Relaxed structures from a DFT study of HCHO adsorbed on Si-terminated MnP-type RhSi(011) (axes b < a < c)

They can include metastable forms and reference structures, such as a clean host or a free molecule. Learned potentials proposed many of the starting structures, and made any amorphous part.

A slab (CH2ORh48Si48), relaxed in rev-vdW-DF2 with the first 48 atoms held:
100
Lattice="13.2151 0 0 -5.5688 11.9845 0 0 0 22.5" pbc="T T F"
Si 12.645 1.027 6
Si 5.431 1.414 6
Si 7.949 4.023 6
Si 0.735 4.41 6
Si 3.253 7.019 6
Si 9.255 7.406 6
Si -1.443 10.016 6
Si 4.559 10.403 6
Rh 10.353 0.718 6.726
Rh 1.421 2.201 6.726
Rh 5.657 3.714 6.726
Rh 9.94 5.197 6.726
Rh 0.961 6.71 6.726
Rh 5.244 8.194 6.726
Rh -3.735 9.707 6.726
Rh 0.548 11.19 6.726
Rh 3.475 0.243 6.992
Rh 7.711 1.756 6.992
Rh -1.221 3.239 6.992
Rh 3.015 4.752 6.992
Rh 7.298 6.235 6.992
Rh -1.681 7.748 6.992
Rh 2.602 9.231 6.992
Rh 6.838 10.744 6.992
Si 3.701 2.543 7.718
Si 9.702 2.93 7.718
Si -0.995 5.539 7.718
Si 5.006 5.926 7.718
Si 7.524 8.535 7.718
Si 0.31 8.922 7.718
Si 2.828 11.531 7.718
Si -4.386 11.918 7.718
Si 0.161 2.173 8.795
Si 6.162 2.559 8.795
Si 8.68 5.169 8.795
Si 1.466 5.556 8.795
Si 3.984 8.165 8.795
Si -3.23 8.552 8.795
Si -0.712 11.161 8.795
Si 5.289 11.548 8.795
Rh 6.848 0.35 9.521
Rh 11.084 1.863 9.521
Rh 2.152 3.346 9.521
Rh 6.388 4.859 9.521
Rh -2.544 6.343 9.521
Rh 1.692 7.856 9.521
Rh 5.975 9.339 9.521
Rh -3.004 10.852 9.521
Rh 4.223 1.39 9.728
Rh 8.442 2.922 9.723
Rh -0.475 4.392 9.733
Rh 3.744 5.916 9.73
Rh 8.046 7.387 9.731
Rh 3.359 10.384 9.717
Rh 7.568 11.908 9.731
Rh -0.93 8.944 9.784
Si 9.127 0.707 10.475
Si 1.927 1.083 10.48
Si 4.428 3.703 10.473
Si 10.448 4.076 10.487
Si -0.27 6.702 10.489
Si 5.752 7.074 10.48
Si 8.244 9.694 10.479
Si 1.088 10.085 10.474
Si 5.646 0.439 11.665
Si 11.698 0.797 11.671
Si 0.913 3.459 11.665
Si 7.014 3.787 11.66
Si 9.437 6.452 11.668
Si 2.306 6.784 11.662
Si 4.727 9.442 11.658
Si -2.422 9.758 11.662
Rh 3.306 0.156 12.25
Rh 7.713 1.574 12.218
Rh 2.413 9.164 12.226
Rh -1.387 3.159 12.267
Rh 3.015 4.571 12.252
Rh 7.133 6.159 12.264
Rh -1.689 7.555 12.28
Rh 6.824 10.564 12.252
Rh 0.714 1.165 12.502
Rh 5.016 2.627 12.482
Rh 9.234 4.158 12.504
Rh 0.321 5.632 12.503
Rh 4.529 7.153 12.494
Rh 8.82 8.626 12.505
Rh -0.239 10.148 12.518
Rh 4.131 11.612 12.481
Si 2.717 2.339 13.025
Si 5.241 4.935 13.035
Si 6.518 8.334 13.044
Si -4.176 10.937 13.04
Si 9.915 1.93 13.057
Si -1.987 5.331 13.053
Si 0.557 7.941 13.052
Si 1.875 11.315 13.221
C -0.078 10.892 14.544
H -0.83 11.672 14.73
O 1.224 11.398 14.768
H -0.272 9.983 15.132

A slab (CH2ORh48Si48), relaxed in rev-vdW-DF2 with the first 48 atoms held:
100
Lattice="13.2151 0 0 -5.5688 11.9845 0 0 0 22.5" pbc="T T F"
Si 12.645 1.027 6
Si 5.431 1.414 6
Si 7.949 4.023 6
Si 0.735 4.41 6
Si 3.253 7.019 6
Si 9.255 7.406 6
Si -1.443 10.016 6
Si 4.559 10.403 6
Rh 10.353 0.718 6.726
Rh 1.421 2.201 6.726
Rh 5.657 3.714 6.726
Rh 9.94 5.197 6.726
Rh 0.961 6.71 6.726
Rh 5.244 8.194 6.726
Rh -3.735 9.707 6.726
Rh 0.548 11.19 6.726
Rh 3.475 0.243 6.992
Rh 7.711 1.756 6.992
Rh -1.221 3.239 6.992
Rh 3.015 4.752 6.992
Rh 7.298 6.235 6.992
Rh -1.681 7.748 6.992
Rh 2.602 9.231 6.992
Rh 6.838 10.744 6.992
Si 3.701 2.543 7.718
Si 9.702 2.93 7.718
Si -0.995 5.539 7.718
Si 5.006 5.926 7.718
Si 7.524 8.535 7.718
Si 0.31 8.922 7.718
Si 2.828 11.531 7.718
Si -4.386 11.918 7.718
Si 0.161 2.173 8.795
Si 6.162 2.559 8.795
Si 8.68 5.169 8.795
Si 1.466 5.556 8.795
Si 3.984 8.165 8.795
Si -3.23 8.552 8.795
Si -0.712 11.161 8.795
Si 5.289 11.548 8.795
Rh 6.848 0.35 9.521
Rh 11.084 1.863 9.521
Rh 2.152 3.346 9.521
Rh 6.388 4.859 9.521
Rh -2.544 6.343 9.521
Rh 1.692 7.856 9.521
Rh 5.975 9.339 9.521
Rh -3.004 10.852 9.521
Rh 4.227 1.395 9.726
Rh -0.471 4.39 9.728
Rh 3.746 5.915 9.733
Rh 8.046 7.387 9.733
Rh -0.95 8.914 9.733
Rh 3.352 10.379 9.722
Rh 7.568 11.907 9.732
Rh 8.438 2.911 9.77
Si 9.11 0.701 10.479
Si 1.932 1.085 10.473
Si 4.432 3.7 10.483
Si 10.461 4.08 10.469
Si -0.264 6.699 10.489
Si 5.755 7.073 10.483
Si 8.25 9.695 10.482
Si 1.072 10.073 10.476
Si 5.649 0.42 11.652
Si 11.707 0.791 11.661
Si 0.926 3.464 11.664
Si 7.011 3.8 11.657
Si 9.443 6.461 11.665
Si 2.317 6.788 11.67
Si 4.735 9.449 11.658
Si -2.39 9.773 11.66
Rh 3.323 0.167 12.239
Rh -1.373 3.159 12.255
Rh 3.023 4.571 12.264
Rh 7.145 6.163 12.269
Rh -1.678 7.564 12.268
Rh 2.434 9.155 12.256
Rh 6.834 10.57 12.256
Rh 7.632 1.582 12.372
Rh -0.167 10.138 12.446
Rh 0.722 1.166 12.492
Rh 5.025 2.639 12.503
Rh 9.241 4.152 12.473
Rh 0.329 5.638 12.508
Rh 4.544 7.159 12.502
Rh 8.837 8.636 12.506
Rh 4.117 11.623 12.463
Si 9.949 1.93 13.02
Si 2.721 2.336 13.033
Si 5.243 4.952 13.043
Si -1.981 5.333 13.034
Si 6.534 8.341 13.042
Si -4.145 10.943 13.04
Si 0.553 7.95 13.063
Si 1.848 11.283 13.249
C 7.086 1.31 14.467
H 6.065 1.691 14.656
O 1.565 11.9 14.785
H 7.81 1.873 15.07

A slab (CH2ORh48Si48), relaxed in rev-vdW-DF2 with the first 48 atoms held:
100
Lattice="13.2151 0 0 -5.5688 11.9845 0 0 0 22.5" pbc="T T F"
Si 12.645 1.027 6
Si 5.431 1.414 6
Si 7.949 4.023 6
Si 0.735 4.41 6
Si 3.253 7.019 6
Si 9.255 7.406 6
Si -1.443 10.016 6
Si 4.559 10.403 6
Rh 10.353 0.718 6.726
Rh 1.421 2.201 6.726
Rh 5.657 3.714 6.726
Rh 9.94 5.197 6.726
Rh 0.961 6.71 6.726
Rh 5.244 8.194 6.726
Rh -3.735 9.707 6.726
Rh 0.548 11.19 6.726
Rh 3.475 0.243 6.992
Rh 7.711 1.756 6.992
Rh -1.221 3.239 6.992
Rh 3.015 4.752 6.992
Rh 7.298 6.235 6.992
Rh -1.681 7.748 6.992
Rh 2.602 9.231 6.992
Rh 6.838 10.744 6.992
Si 3.701 2.543 7.718
Si 9.702 2.93 7.718
Si -0.995 5.539 7.718
Si 5.006 5.926 7.718
Si 7.524 8.535 7.718
Si 0.31 8.922 7.718
Si 2.828 11.531 7.718
Si -4.386 11.918 7.718
Si 0.161 2.173 8.795
Si 6.162 2.559 8.795
Si 8.68 5.169 8.795
Si 1.466 5.556 8.795
Si 3.984 8.165 8.795
Si -3.23 8.552 8.795
Si -0.712 11.161 8.795
Si 5.289 11.548 8.795
Rh 6.848 0.35 9.521
Rh 11.084 1.863 9.521
Rh 2.152 3.346 9.521
Rh 6.388 4.859 9.521
Rh -2.544 6.343 9.521
Rh 1.692 7.856 9.521
Rh 5.975 9.339 9.521
Rh -3.004 10.852 9.521
Rh 4.212 1.366 9.71
Rh 8.44 2.93 9.727
Rh -0.466 4.39 9.733
Rh 3.741 5.939 9.664
Rh 8.037 7.382 9.746
Rh -0.952 8.917 9.726
Rh 3.355 10.383 9.738
Rh 7.579 11.916 9.743
Si 4.434 3.725 10.354
Si 9.135 0.713 10.469
Si 1.922 1.098 10.548
Si 10.449 4.082 10.479
Si -0.273 6.703 10.467
Si 5.748 7.048 10.532
Si 8.253 9.697 10.493
Si 1.063 10.058 10.486
Si 5.611 0.399 11.636
Si 2.327 6.816 11.64
Si 11.766 0.81 11.69
Si 0.973 3.434 11.738
Si 6.957 3.832 11.738
Si 9.393 6.465 11.683
Si 4.757 9.431 11.684
Si -2.384 9.812 11.675
Rh 3.004 4.598 12.012
Rh 7.708 1.575 12.219
Rh 5.012 2.577 12.247
Rh -1.69 7.58 12.24
Rh 3.306 0.194 12.286
Rh -1.366 3.179 12.259
Rh 7.107 6.134 12.327
Rh 2.453 9.164 12.277
Rh 6.852 10.576 12.277
Rh 9.231 4.162 12.496
Rh 0.323 5.644 12.478
Rh 4.53 7.122 12.542
Rh 8.843 8.652 12.518
Rh -0.15 10.15 12.514
Rh 4.159 11.634 12.483
Rh 0.769 1.234 12.604
Si 9.944 1.954 13.006
Si -1.986 5.352 13.021
Si 0.547 7.934 13.035
Si 1.858 11.341 13.041
Si 6.53 8.313 13.08
Si -4.138 10.966 13.09
Si 2.874 2.503 13.332
Si 4.98 4.809 13.331
O 4.573 4.239 14.865
C 3.528 3.241 15.056
H 2.706 3.713 15.616
H 3.957 2.428 15.664
